Relaxed structures from a DFT study of HNEt2 adsorbed on α-quartz SiO2(0001) with 9.7 geminal silanols per nm²

They can include metastable forms and reference structures, such as a clean host or a free molecule. Learned potentials proposed many of the starting structures, and made any amorphous part.

A slab (C4H39NO84Si35), relaxed in r2SCAN+rVV10 with the first 56 atoms held:
163
Lattice="12.8783 0 0 -6.4392 11.153 0 0 0 30" pbc="T T F"
O 4.898 0.035 5
H 0.004 0.703 5.009
O 0.299 1.628 5
H 8.283 2.296 5.009
O 8.578 3.221 5
H 3.683 3.89 5.009
O 3.978 4.815 5
H -0.916 5.483 5.009
O -0.621 6.408 5
H 7.363 7.076 5.009
O 7.658 8.001 5
H 2.764 8.669 5.009
O 3.058 9.595 5
H -1.836 10.263 5.009
H 6.634 0.006 5.192
H 2.035 1.599 5.192
H 10.314 3.192 5.192
H 5.714 4.786 5.192
H 1.115 6.379 5.192
H -3.485 7.972 5.192
H 4.794 9.565 5.192
O 7.541 0.274 5.441
O 2.942 1.867 5.441
O -1.658 3.46 5.441
O 6.621 5.053 5.441
O 2.022 6.647 5.441
O -2.578 8.24 5.441
O 5.701 9.833 5.441
Si 4.106 0.968 6.098
Si -0.493 2.562 6.098
Si 7.786 4.155 6.098
Si 3.187 5.748 6.098
Si -1.413 7.341 6.098
Si 6.866 8.935 6.098
Si 2.267 10.528 6.098
O 9.677 0.513 6.697
O 5.077 2.107 6.697
O 0.478 3.7 6.697
O 8.757 5.293 6.697
O 4.157 6.887 6.697
O -0.442 8.48 6.697
O -5.042 10.073 6.697
O -0.869 1.538 7.291
O 7.41 3.131 7.291
O 2.81 4.724 7.291
O -1.789 6.317 7.291
O 6.49 7.911 7.291
O 1.891 9.504 7.291
O -2.709 11.097 7.291
Si 10.744 0.739 7.89
Si 6.144 2.333 7.89
Si 1.545 3.926 7.89
Si -3.054 5.519 7.89
Si 5.224 7.113 7.89
Si 0.625 8.706 7.89
Si -3.974 10.299 7.89
O 4.816 10.47 8.449
O 6.598 0.911 8.498
O 2.021 2.519 8.515
O 10.291 4.093 8.476
O 5.692 5.692 8.484
O 1.092 7.285 8.481
O -3.498 8.884 8.496
O 10.071 1.564 9.1
O 5.46 3.166 9.093
O 0.853 4.772 9.089
O 9.165 6.359 9.103
O 4.534 7.943 9.086
O -0.055 9.537 9.098
O -4.655 11.14 9.091
Si 1.75 1.471 9.718
Si 10.024 3.063 9.691
Si 5.418 4.659 9.694
Si 0.821 6.264 9.704
Si -3.757 7.853 9.714
Si 4.499 9.448 9.656
Si -0.111 11.028 9.71
O 3.032 9.706 10.26
O 4.874 0.056 10.392
O 0.294 1.677 10.392
O 8.562 3.258 10.35
O 3.969 4.86 10.378
O -0.607 6.503 10.42
O 7.657 8.051 10.377
O 7.461 0.119 10.837
O -1.712 3.314 10.808
O 6.563 4.895 10.81
O 1.979 6.502 10.806
O -2.623 8.104 10.843
O 5.612 9.658 10.807
O 2.885 1.68 10.854
Si 2.356 10.59 11.431
Si 4.167 0.966 11.528
Si -0.421 2.629 11.486
Si 7.858 4.197 11.461
Si 3.267 5.817 11.476
Si -1.316 7.446 11.534
Si 6.916 8.987 11.465
O 9.854 0.551 11.931
O 0.655 3.719 11.993
O 8.941 5.286 11.95
O 4.344 6.905 11.976
O -4.923 10.112 11.962
O 5.243 2.041 12.06
O -0.271 8.526 12.097
O 2.01 9.679 12.703
O 3.682 0.115 12.821
O -0.9 1.824 12.805
O 7.409 3.374 12.773
O 2.808 5.009 12.8
O -1.819 6.588 12.817
O 6.484 8.171 12.793
Si 10.717 0.911 13.253
Si 6.192 2.448 13.313
Si 1.559 4.102 13.283
Si -3.069 5.668 13.261
Si 5.236 7.265 13.279
Si -4.085 10.477 13.294
Si 0.697 8.956 13.351
O 2.292 2.873 14.034
O -2.345 4.438 14.025
O 5.983 6.018 13.995
O 5.016 10.818 13.983
O 6.938 1.254 14.084
H 1.875 1.989 14.149
O 1.388 7.669 14.092
H -3.9 8.292 14.102
H 4.616 9.941 14.146
H 0.495 0.149 14.213
H 6.661 0.264 14.171
O 1.448 0.353 14.197
H 8.813 1.601 14.234
O 9.773 1.798 14.248
H 10.132 3.554 14.162
H -0.336 4.817 14.236
H 5.595 5.13 14.15
H 7.874 6.328 14.191
O 8.825 6.553 14.23
H 0.995 6.78 14.155
O -3.63 9.228 14.21
H 4.309 3.225 14.25
O 5.266 3.4 14.287
O 0.618 5.008 14.272
H 3.345 7.973 14.256
O 4.305 8.149 14.291
O -0.036 9.962 14.336
H 4.458 0.845 15.267
H -1.058 7.135 15.252
H -0.929 9.697 15.329
H -2.524 9.375 15.93
H 3.06 0.514 16.297
C 4.125 0.749 16.3
H -2.467 6.931 16.295
C -1.39 7.104 16.291
N -1.575 9.557 16.267
H 4.262 1.715 16.785
H -0.902 6.257 16.772
C -1.034 8.391 17.002
C -1.516 10.834 17.015
H 0.048 8.53 17.054
H -0.461 11.107 17.083
H -1.43 8.403 18.022
H -1.891 10.667 18.029

A slab (C4H39NO84Si35), relaxed in r2SCAN+rVV10 with the first 56 atoms held:
163
Lattice="12.8783 0 0 -6.4392 11.153 0 0 0 30" pbc="T T F"
O 4.898 0.035 5
H 0.004 0.703 5.009
O 0.299 1.628 5
H 8.283 2.296 5.009
O 8.578 3.221 5
H 3.683 3.89 5.009
O 3.978 4.815 5
H -0.916 5.483 5.009
O -0.621 6.408 5
H 7.363 7.076 5.009
O 7.658 8.001 5
H 2.764 8.669 5.009
O 3.058 9.595 5
H -1.836 10.263 5.009
H 6.634 0.006 5.192
H 2.035 1.599 5.192
H 10.314 3.192 5.192
H 5.714 4.786 5.192
H 1.115 6.379 5.192
H -3.485 7.972 5.192
H 4.794 9.565 5.192
O 7.541 0.274 5.441
O 2.942 1.867 5.441
O -1.658 3.46 5.441
O 6.621 5.053 5.441
O 2.022 6.647 5.441
O -2.578 8.24 5.441
O 5.701 9.833 5.441
Si 4.106 0.968 6.098
Si -0.493 2.562 6.098
Si 7.786 4.155 6.098
Si 3.187 5.748 6.098
Si -1.413 7.341 6.098
Si 6.866 8.935 6.098
Si 2.267 10.528 6.098
O 9.677 0.513 6.697
O 5.077 2.107 6.697
O 0.478 3.7 6.697
O 8.757 5.293 6.697
O 4.157 6.887 6.697
O -0.442 8.48 6.697
O -5.042 10.073 6.697
O -0.869 1.538 7.291
O 7.41 3.131 7.291
O 2.81 4.724 7.291
O -1.789 6.317 7.291
O 6.49 7.911 7.291
O 1.891 9.504 7.291
O -2.709 11.097 7.291
Si 10.744 0.739 7.89
Si 6.144 2.333 7.89
Si 1.545 3.926 7.89
Si -3.054 5.519 7.89
Si 5.224 7.113 7.89
Si 0.625 8.706 7.89
Si -3.974 10.299 7.89
O 10.335 4.097 8.45
O 6.611 0.912 8.482
O 2.021 2.511 8.496
O 5.678 5.691 8.498
O 1.101 7.299 8.516
O -3.507 8.873 8.476
O 4.774 10.471 8.484
O 10.053 1.569 9.085
O 5.464 3.164 9.098
O 0.863 4.767 9.091
O 9.151 6.344 9.1
O 4.54 7.946 9.093
O -0.067 9.552 9.089
O -4.634 11.14 9.103
Si 1.762 1.48 9.714
Si 10.018 3.074 9.656
Si 5.407 4.655 9.71
Si 0.829 6.251 9.718
Si -3.775 7.843 9.691
Si 4.498 9.438 9.694
Si -0.099 11.044 9.704
O 8.55 3.332 10.259
O 4.911 0.13 10.419
O 0.298 1.677 10.376
O 3.953 4.836 10.391
O -0.628 6.456 10.391
O 7.642 8.037 10.35
O 3.048 9.64 10.376
O 7.497 0.128 10.807
O 2.896 1.731 10.843
O -1.748 3.284 10.808
O 6.541 4.898 10.837
O -2.632 8.093 10.809
O 5.641 9.673 10.811
O 1.963 6.458 10.855
Si 7.875 4.216 11.431
Si 4.202 1.072 11.534
Si -0.444 2.613 11.466
Si 3.247 5.745 11.528
Si -1.342 7.407 11.486
Si 6.936 8.975 11.462
Si 2.347 10.595 11.476
O 8.934 5.329 11.931
O 9.863 0.53 11.976
O 0.595 3.738 11.963
O -0.264 8.496 11.992
O -4.859 10.064 11.95
O 5.247 2.151 12.098
O 4.323 6.819 12.06
O 7.528 3.305 12.703
O 3.699 0.212 12.816
O -0.875 1.795 12.793
O 2.764 4.892 12.82
O -1.819 6.601 12.805
O 6.488 8.151 12.774
O 1.889 9.786 12.799
Si 10.755 0.889 13.279
Si 1.436 4.1 13.295
Si -3.08 5.688 13.252
Si 5.272 7.224 13.313
Si 0.641 8.878 13.282
Si -3.989 10.445 13.26
Si 6.218 2.579 13.352
O -2.342 4.442 13.982
O 1.376 7.648 14.031
O -3.264 9.213 14.022
O 5.063 10.793 13.994
O 6.911 1.291 14.088
H 1.617 1.914 14.099
H 10.136 3.565 14.146
O 6.019 6.029 14.081
H 0.959 6.764 14.148
O 1.466 0.174 14.231
H 6.518 0.402 14.153
O 1.892 2.849 14.206
H -0.422 4.925 14.216
H 5.741 5.04 14.172
O 0.531 5.128 14.2
H 7.894 6.377 14.234
O 8.854 6.575 14.249
H -3.665 8.331 14.161
H -1.253 9.592 14.235
H 4.674 9.907 14.15
H -5.924 11.103 14.191
H 8.865 1.595 14.257
O 9.825 1.772 14.292
O 5.486 3.581 14.341
H 3.39 7.997 14.254
O 4.347 8.172 14.291
O -0.3 9.782 14.273
H 4.46 0.725 15.236
H 4.599 3.298 15.33
H 3.572 5.597 15.289
H 3.005 2.958 15.928
H 3.064 0.511 16.294
C 4.14 0.688 16.278
N 3.953 3.142 16.268
H 2.153 5.255 16.287
C 3.219 5.489 16.314
H -1.803 10.993 16.749
H 3.348 6.448 16.814
C 4.5 1.972 16.992
H 5.583 2.111 17.035
C 4.002 4.41 17.031
H 5.057 4.68 17.119
H 4.114 1.978 18.015
H 3.61 4.233 18.036

A slab (C4H39NO84Si35), relaxed in r2SCAN+rVV10 with the first 56 atoms held:
163
Lattice="12.8783 0 0 -6.4392 11.153 0 0 0 30" pbc="T T F"
O 4.898 0.035 5
H 0.004 0.703 5.009
O 0.299 1.628 5
H 8.283 2.296 5.009
O 8.578 3.221 5
H 3.683 3.89 5.009
O 3.978 4.815 5
H -0.916 5.483 5.009
O -0.621 6.408 5
H 7.363 7.076 5.009
O 7.658 8.001 5
H 2.764 8.669 5.009
O 3.058 9.595 5
H -1.836 10.263 5.009
H 6.634 0.006 5.192
H 2.035 1.599 5.192
H 10.314 3.192 5.192
H 5.714 4.786 5.192
H 1.115 6.379 5.192
H -3.485 7.972 5.192
H 4.794 9.565 5.192
O 7.541 0.274 5.441
O 2.942 1.867 5.441
O -1.658 3.46 5.441
O 6.621 5.053 5.441
O 2.022 6.647 5.441
O -2.578 8.24 5.441
O 5.701 9.833 5.441
Si 4.106 0.968 6.098
Si -0.493 2.562 6.098
Si 7.786 4.155 6.098
Si 3.187 5.748 6.098
Si -1.413 7.341 6.098
Si 6.866 8.935 6.098
Si 2.267 10.528 6.098
O 9.677 0.513 6.697
O 5.077 2.107 6.697
O 0.478 3.7 6.697
O 8.757 5.293 6.697
O 4.157 6.887 6.697
O -0.442 8.48 6.697
O -5.042 10.073 6.697
O -0.869 1.538 7.291
O 7.41 3.131 7.291
O 2.81 4.724 7.291
O -1.789 6.317 7.291
O 6.49 7.911 7.291
O 1.891 9.504 7.291
O -2.709 11.097 7.291
Si 10.744 0.739 7.89
Si 6.144 2.333 7.89
Si 1.545 3.926 7.89
Si -3.054 5.519 7.89
Si 5.224 7.113 7.89
Si 0.625 8.706 7.89
Si -3.974 10.299 7.89
O 10.346 4.098 8.441
O 6.607 0.912 8.486
O 2.025 2.513 8.497
O 5.677 5.692 8.499
O 1.103 7.3 8.515
O -3.51 8.873 8.479
O 4.773 10.473 8.489
O 10.046 1.569 9.08
O 5.463 3.165 9.097
O 0.863 4.767 9.089
O 9.151 6.343 9.1
O 4.541 7.946 9.094
O -0.067 9.552 9.089
O -4.634 11.141 9.103
Si 10.01 3.075 9.643
Si 1.763 1.481 9.714
Si 5.404 4.655 9.711
Si 0.83 6.252 9.717
Si -3.776 7.842 9.693
Si 4.498 9.438 9.697
Si -0.099 11.044 9.708
O 8.538 3.35 10.223
O 4.915 0.131 10.432
O 0.296 1.687 10.371
O 3.949 4.836 10.39
O -0.629 6.459 10.386
O 7.641 8.035 10.355
O 3.048 9.633 10.38
O 7.502 0.127 10.807
O 2.892 1.727 10.848
O -1.77 3.274 10.809
O 6.533 4.9 10.843
O -2.634 8.092 10.811
O 5.643 9.671 10.813
O 1.962 6.459 10.857
Si 7.877 4.218 11.414
Si 4.202 1.075 11.543
Si -0.456 2.617 11.457
Si 3.245 5.744 11.53
Si -1.342 7.405 11.485
Si 6.934 8.97 11.469
Si 2.348 10.59 11.48
O 0.56 3.767 11.943
O 8.936 5.328 11.922
O 9.871 0.519 11.978
O -0.267 8.495 11.994
O -4.86 10.059 11.959
O 5.24 2.162 12.105
O 4.321 6.813 12.068
O 7.556 3.278 12.671
O 3.697 0.22 12.83
O -0.867 1.791 12.787
O 2.754 4.885 12.817
O -1.816 6.593 12.801
O 6.484 8.145 12.778
O 1.886 9.781 12.803
Si -3.079 5.681 13.246
Si 10.767 0.878 13.277
Si 6.248 2.569 13.339
Si 1.416 4.103 13.27
Si 5.275 7.207 13.322
Si 0.638 8.874 13.285
Si -3.984 10.437 13.265
O 6.937 1.259 14.041
H 1.558 1.885 14.042
O -2.344 4.433 13.974
O 1.371 7.642 14.032
O -3.25 9.204 14.016
O 5.079 10.782 13.988
H 6.519 0.384 14.132
O 1.866 2.812 14.132
H 10.132 3.558 14.141
O 6.032 6.011 14.075
H -0.42 4.911 14.241
H 5.77 5.013 14.182
O 0.534 5.11 14.217
H 7.897 6.37 14.233
O 8.857 6.57 14.242
H 0.952 6.763 14.159
H -3.651 8.321 14.157
H -1.262 9.577 14.23
H 4.685 9.9 14.156
H -5.912 11.071 14.227
O 1.476 0.157 14.252
H 8.877 1.574 14.251
O 9.836 1.756 14.295
H 3.398 7.971 14.277
O 4.354 8.147 14.31
O -0.309 9.773 14.278
O 5.559 3.566 14.361
H 4.65 3.162 15.344
H 4.174 0.856 15.501
H 3.005 2.839 15.545
H 4.034 5.509 15.945
N 3.879 2.816 16.09
H 2.343 5.069 16.255
C 4.172 1.405 16.446
H 6.301 1.723 16.58
C 3.34 5.128 16.696
H 3.346 1.018 17.048
H 5.742 0.187 17.235
C 5.504 1.247 17.152
C 3.796 3.776 17.211
H 3.304 5.847 17.514
H 4.787 3.847 17.661
H 3.108 3.378 17.963
H 5.487 1.666 18.158

A slab (C4H39NO84Si35), relaxed in r2SCAN+rVV10 with the first 56 atoms held:
163
Lattice="12.8783 0 0 -6.4392 11.153 0 0 0 30" pbc="T T F"
O 4.898 0.035 5
H 0.004 0.703 5.009
O 0.299 1.628 5
H 8.283 2.296 5.009
O 8.578 3.221 5
H 3.683 3.89 5.009
O 3.978 4.815 5
H -0.916 5.483 5.009
O -0.621 6.408 5
H 7.363 7.076 5.009
O 7.658 8.001 5
H 2.764 8.669 5.009
O 3.058 9.595 5
H -1.836 10.263 5.009
H 6.634 0.006 5.192
H 2.035 1.599 5.192
H 10.314 3.192 5.192
H 5.714 4.786 5.192
H 1.115 6.379 5.192
H -3.485 7.972 5.192
H 4.794 9.565 5.192
O 7.541 0.274 5.441
O 2.942 1.867 5.441
O -1.658 3.46 5.441
O 6.621 5.053 5.441
O 2.022 6.647 5.441
O -2.578 8.24 5.441
O 5.701 9.833 5.441
Si 4.106 0.968 6.098
Si -0.493 2.562 6.098
Si 7.786 4.155 6.098
Si 3.187 5.748 6.098
Si -1.413 7.341 6.098
Si 6.866 8.935 6.098
Si 2.267 10.528 6.098
O 9.677 0.513 6.697
O 5.077 2.107 6.697
O 0.478 3.7 6.697
O 8.757 5.293 6.697
O 4.157 6.887 6.697
O -0.442 8.48 6.697
O -5.042 10.073 6.697
O -0.869 1.538 7.291
O 7.41 3.131 7.291
O 2.81 4.724 7.291
O -1.789 6.317 7.291
O 6.49 7.911 7.291
O 1.891 9.504 7.291
O -2.709 11.097 7.291
Si 10.744 0.739 7.89
Si 6.144 2.333 7.89
Si 1.545 3.926 7.89
Si -3.054 5.519 7.89
Si 5.224 7.113 7.89
Si 0.625 8.706 7.89
Si -3.974 10.299 7.89
O 6.61 0.914 8.495
O 2.02 2.514 8.503
O 10.29 4.095 8.484
O 5.693 5.691 8.482
O 1.09 7.286 8.488
O -3.496 8.884 8.492
O 4.808 10.47 8.457
O 10.068 1.565 9.099
O 5.462 3.166 9.094
O 0.857 4.769 9.092
O 9.158 6.36 9.1
O 4.536 7.942 9.088
O -0.055 9.539 9.096
O -4.655 11.138 9.091
Si 1.748 1.473 9.71
Si 10.021 3.063 9.697
Si 5.42 4.66 9.694
Si 0.82 6.261 9.707
Si -3.761 7.854 9.71
Si 4.499 9.445 9.663
Si -0.108 11.031 9.705
O 3.03 9.691 10.275
O 4.874 0.073 10.375
O 0.29 1.68 10.378
O 8.562 3.257 10.364
O 3.971 4.862 10.376
O -0.612 6.492 10.418
O 7.657 8.063 10.375
O 7.46 0.111 10.841
O 2.884 1.696 10.84
O -1.715 3.305 10.817
O 6.566 4.899 10.808
O 1.975 6.496 10.815
O -2.625 8.098 10.836
O 5.61 9.659 10.814
Si 2.35 10.579 11.439
Si 4.17 0.986 11.509
Si -0.42 2.619 11.486
Si 7.859 4.206 11.469
Si 3.266 5.809 11.481
Si -1.33 7.429 11.531
Si 6.923 9.001 11.471
O 9.849 0.529 11.952
O 5.249 2.065 12.032
O 0.653 3.708 11.997
O 8.942 5.291 11.961
O 4.339 6.901 11.984
O -4.929 10.137 11.964
O -0.276 8.512 12.082
O 1.984 9.67 12.714
O 3.703 0.139 12.802
O -0.885 1.794 12.797
O 7.4 3.393 12.786
O 2.811 4.99 12.799
O -1.815 6.577 12.819
O 6.493 8.167 12.791
Si 10.736 0.887 13.26
Si 6.176 2.464 13.299
Si 1.565 4.079 13.285
Si -3.056 5.649 13.275
Si 5.248 7.258 13.276
Si 0.699 8.89 13.33
Si -4.031 10.447 13.281
O 6.943 1.26 14.049
O 2.302 2.843 14.022
O -2.307 4.406 13.995
O 5.988 6.003 13.987
O 5.028 10.795 13.991
O 1.383 7.622 14.084
H -3.861 8.269 14.099
O -3.471 9.161 14.057
O 1.514 0.278 14.248
H 6.629 0.318 14.158
H 8.839 1.599 14.231
H 1.901 1.957 14.161
H 10.165 3.531 14.16
H 5.582 5.129 14.158
H 7.894 6.281 14.231
H 0.987 6.732 14.177
H 4.628 9.918 14.156
H 0.56 0.085 14.255
O 9.799 1.782 14.26
H 4.29 3.186 14.271
O 5.245 3.377 14.297
H -0.323 4.794 14.257
O 0.632 4.984 14.284
O 8.846 6.495 14.281
H 3.365 7.949 14.272
O 4.321 8.139 14.297
O -0.052 9.895 14.335
H -1.224 7.162 15.336
H -0.406 9.633 15.315
H 4.457 0.349 15.379
C 4.211 0.335 16.442
C -1.429 7.111 16.407
H -2.753 8.797 16.358
H -2.208 6.364 16.56
H -3.191 10.989 16.557
N -0.815 9.462 16.721
H 4.095 1.366 16.777
H -0.522 6.769 16.911
C -1.88 8.464 16.918
H 6.231 0.242 17.165
H 0.022 9.125 17.191
C -1.128 10.809 17.238
H -2.156 8.412 17.98
H -1.403 10.754 18.299

A slab (C4H39NO84Si35), relaxed in r2SCAN+rVV10 with the first 56 atoms held:
163
Lattice="12.8783 0 0 -6.4392 11.153 0 0 0 30" pbc="T T F"
O 4.898 0.035 5
H 0.004 0.703 5.009
O 0.299 1.628 5
H 8.283 2.296 5.009
O 8.578 3.221 5
H 3.683 3.89 5.009
O 3.978 4.815 5
H -0.916 5.483 5.009
O -0.621 6.408 5
H 7.363 7.076 5.009
O 7.658 8.001 5
H 2.764 8.669 5.009
O 3.058 9.595 5
H -1.836 10.263 5.009
H 6.634 0.006 5.192
H 2.035 1.599 5.192
H 10.314 3.192 5.192
H 5.714 4.786 5.192
H 1.115 6.379 5.192
H -3.485 7.972 5.192
H 4.794 9.565 5.192
O 7.541 0.274 5.441
O 2.942 1.867 5.441
O -1.658 3.46 5.441
O 6.621 5.053 5.441
O 2.022 6.647 5.441
O -2.578 8.24 5.441
O 5.701 9.833 5.441
Si 4.106 0.968 6.098
Si -0.493 2.562 6.098
Si 7.786 4.155 6.098
Si 3.187 5.748 6.098
Si -1.413 7.341 6.098
Si 6.866 8.935 6.098
Si 2.267 10.528 6.098
O 9.677 0.513 6.697
O 5.077 2.107 6.697
O 0.478 3.7 6.697
O 8.757 5.293 6.697
O 4.157 6.887 6.697
O -0.442 8.48 6.697
O -5.042 10.073 6.697
O -0.869 1.538 7.291
O 7.41 3.131 7.291
O 2.81 4.724 7.291
O -1.789 6.317 7.291
O 6.49 7.911 7.291
O 1.891 9.504 7.291
O -2.709 11.097 7.291
Si 10.744 0.739 7.89
Si 6.144 2.333 7.89
Si 1.545 3.926 7.89
Si -3.054 5.519 7.89
Si 5.224 7.113 7.89
Si 0.625 8.706 7.89
Si -3.974 10.299 7.89
O 10.342 4.096 8.441
O 6.606 0.912 8.485
O 2.026 2.514 8.498
O 5.678 5.692 8.5
O 1.103 7.3 8.515
O -3.51 8.873 8.478
O 4.773 10.473 8.487
O 10.045 1.568 9.081
O 5.464 3.166 9.098
O 0.863 4.768 9.089
O 9.152 6.343 9.101
O 4.541 7.946 9.094
O -0.067 9.552 9.09
O -4.633 11.142 9.103
Si 10.008 3.074 9.643
Si 1.765 1.482 9.715
Si 5.405 4.655 9.712
Si 0.83 6.252 9.717
Si -3.776 7.842 9.693
Si 4.499 9.438 9.696
Si -0.099 11.044 9.708
O 8.537 3.346 10.228
O 4.915 0.128 10.433
O 0.299 1.688 10.374
O 3.95 4.836 10.392
O -0.628 6.46 10.387
O 7.642 8.034 10.354
O 3.05 9.636 10.38
O 7.503 0.129 10.805
O 2.896 1.727 10.848
O -1.77 3.275 10.807
O 6.535 4.899 10.844
O -2.633 8.093 10.81
O 5.646 9.675 10.81
O 1.963 6.459 10.856
Si 7.877 4.216 11.418
Si 4.204 1.074 11.545
Si -0.456 2.62 11.457
Si 3.246 5.745 11.531
Si -1.341 7.407 11.485
Si 6.936 8.972 11.465
Si 2.349 10.594 11.479
O 0.557 3.774 11.943
O 8.938 5.326 11.923
O 9.87 0.524 11.977
O -0.266 8.497 11.993
O -4.855 10.059 11.954
O 5.245 2.155 12.108
O 4.321 6.815 12.069
O 7.554 3.281 12.678
O 3.696 0.22 12.832
O -0.868 1.796 12.788
O 2.752 4.886 12.817
O -1.816 6.596 12.802
O 6.483 8.152 12.776
O 1.886 9.787 12.802
Si -3.079 5.684 13.247
Si 10.765 0.884 13.278
Si 6.243 2.575 13.346
Si 1.412 4.109 13.27
Si 5.276 7.212 13.321
Si 0.638 8.879 13.285
Si -3.987 10.438 13.264
H 1.55 1.888 14.033
O -2.344 4.439 13.98
O 1.372 7.649 14.033
O -3.258 9.209 14.024
O 5.078 10.787 13.988
H 6.517 0.397 14.15
O 6.927 1.276 14.071
O 1.851 2.816 14.134
H 10.133 3.563 14.146
O 6.036 6.018 14.073
O 1.466 0.161 14.243
H 5.768 5.019 14.174
O 0.536 5.12 14.218
H 7.894 6.375 14.229
O 8.855 6.575 14.239
H 0.953 6.769 14.159
H -3.657 8.322 14.158
H -1.262 9.583 14.229
H 4.684 9.905 14.154
H -5.922 11.074 14.213
H 8.877 1.582 14.262
O 9.837 1.762 14.296
O 5.539 3.585 14.346
H -0.418 4.92 14.25
H 3.398 7.976 14.278
O 4.354 8.153 14.309
O -0.309 9.78 14.274
H 4.616 3.204 15.317
H 4.287 0.932 15.452
H 2.971 2.873 15.57
H 4.231 5.541 15.983
N 3.864 2.853 16.082
H 2.506 5.209 16.232
C 4.198 1.447 16.411
C 3.491 5.195 16.705
H 2.176 0.815 16.822
H 5.189 1.448 16.87
C 3.833 3.806 17.212
C 3.164 0.764 17.282
H -3.018 10.863 17.39
H 3.471 5.902 17.534
H 4.821 3.786 17.676
H 3.104 3.467 17.95
H 3.114 1.198 18.281

A slab (C4H39NO84Si35), relaxed in r2SCAN+rVV10 with the first 56 atoms held:
163
Lattice="12.8783 0 0 -6.4392 11.153 0 0 0 30" pbc="T T F"
O 4.898 0.035 5
H 0.004 0.703 5.009
O 0.299 1.628 5
H 8.283 2.296 5.009
O 8.578 3.221 5
H 3.683 3.89 5.009
O 3.978 4.815 5
H -0.916 5.483 5.009
O -0.621 6.408 5
H 7.363 7.076 5.009
O 7.658 8.001 5
H 2.764 8.669 5.009
O 3.058 9.595 5
H -1.836 10.263 5.009
H 6.634 0.006 5.192
H 2.035 1.599 5.192
H 10.314 3.192 5.192
H 5.714 4.786 5.192
H 1.115 6.379 5.192
H -3.485 7.972 5.192
H 4.794 9.565 5.192
O 7.541 0.274 5.441
O 2.942 1.867 5.441
O -1.658 3.46 5.441
O 6.621 5.053 5.441
O 2.022 6.647 5.441
O -2.578 8.24 5.441
O 5.701 9.833 5.441
Si 4.106 0.968 6.098
Si -0.493 2.562 6.098
Si 7.786 4.155 6.098
Si 3.187 5.748 6.098
Si -1.413 7.341 6.098
Si 6.866 8.935 6.098
Si 2.267 10.528 6.098
O 9.677 0.513 6.697
O 5.077 2.107 6.697
O 0.478 3.7 6.697
O 8.757 5.293 6.697
O 4.157 6.887 6.697
O -0.442 8.48 6.697
O -5.042 10.073 6.697
O -0.869 1.538 7.291
O 7.41 3.131 7.291
O 2.81 4.724 7.291
O -1.789 6.317 7.291
O 6.49 7.911 7.291
O 1.891 9.504 7.291
O -2.709 11.097 7.291
Si 10.744 0.739 7.89
Si 6.144 2.333 7.89
Si 1.545 3.926 7.89
Si -3.054 5.519 7.89
Si 5.224 7.113 7.89
Si 0.625 8.706 7.89
Si -3.974 10.299 7.89
O 6.612 0.914 8.489
O 2.024 2.511 8.492
O 10.309 4.096 8.468
O 5.693 5.692 8.487
O 1.101 7.294 8.5
O -3.502 8.878 8.484
O 4.777 10.47 8.48
O 10.053 1.567 9.089
O 5.466 3.166 9.097
O 0.865 4.765 9.091
O 9.149 6.349 9.097
O 4.545 7.944 9.096
O -0.061 9.55 9.093
O -4.643 11.14 9.099
Si 1.758 1.48 9.709
Si 10.008 3.066 9.675
Si 5.417 4.661 9.7
Si 0.829 6.253 9.707
Si -3.772 7.845 9.696
Si 4.504 9.44 9.692
Si -0.095 11.042 9.708
O 8.544 3.294 10.311
O 4.913 0.122 10.419
O 0.299 1.693 10.374
O 3.961 4.86 10.369
O -0.628 6.46 10.374
O 7.646 8.045 10.359
O 3.053 9.641 10.371
O 7.499 0.12 10.817
O 2.894 1.721 10.835
O -1.751 3.283 10.817
O 6.549 4.901 10.83
O 1.966 6.479 10.837
O -2.633 8.084 10.819
O 5.648 9.681 10.808
Si 4.189 1.055 11.532
Si -0.435 2.63 11.469
Si 7.863 4.21 11.455
Si 3.256 5.774 11.502
Si -1.336 7.397 11.485
Si 6.944 8.992 11.465
Si 2.352 10.585 11.481
O 9.868 0.521 11.984
O 0.587 3.773 11.957
O 8.941 5.304 11.955
O 4.332 6.855 12.027
O -0.261 8.486 11.994
O -4.854 10.079 11.961
O 5.233 2.146 12.09
O 3.711 0.196 12.818
O -0.857 1.793 12.79
O 7.463 3.347 12.753
O 2.793 4.921 12.793
O -1.792 6.568 12.796
O 6.492 8.172 12.781
O 1.904 9.755 12.795
Si 10.776 0.881 13.276
Si 6.203 2.513 13.345
Si 1.507 4.059 13.264
Si -3.047 5.658 13.262
Si 5.271 7.242 13.29
Si 0.659 8.844 13.28
Si -3.966 10.418 13.274
O 6.935 1.235 14.034
O 2.098 2.757 13.989
O -2.311 4.412 13.987
O 6.052 6.025 14.008
O 1.398 7.601 14.004
O -3.216 9.168 13.978
O 5.081 10.782 13.987
H 1.681 1.88 14.072
H 6.534 0.354 14.169
H 10.162 3.539 14.161
H 5.708 5.111 14.18
H 7.937 6.363 14.235
H 0.996 6.72 14.159
H -3.624 8.295 14.151
H 4.676 9.909 14.162
H -5.886 11.047 14.247
O 1.505 0.106 14.294
H 8.891 1.573 14.265
O 9.847 1.763 14.293
H -0.33 4.827 14.276
O 0.626 5.013 14.273
O 8.896 6.55 14.265
H 3.395 7.955 14.282
O 4.349 8.145 14.303
H -1.221 9.558 14.264
O -0.265 9.744 14.29
O 5.442 3.486 14.38
H 4.791 3.221 15.152
H 4.531 0.66 15.273
H 3.634 5.462 15.29
H 2.548 1.631 16.321
C 4.432 0.612 16.358
H 2.147 3.848 16.375
C 3.561 5.461 16.378
N 4.049 3.042 16.545
H -2.407 10.783 16.613
H 2.857 6.242 16.667
H 5.43 0.697 16.794
C 3.504 1.706 16.84
H 4.541 5.723 16.783
C 3.085 4.108 16.868
H 4.874 3.179 17.126
H 3.3 1.603 17.915
H 2.89 4.132 17.949
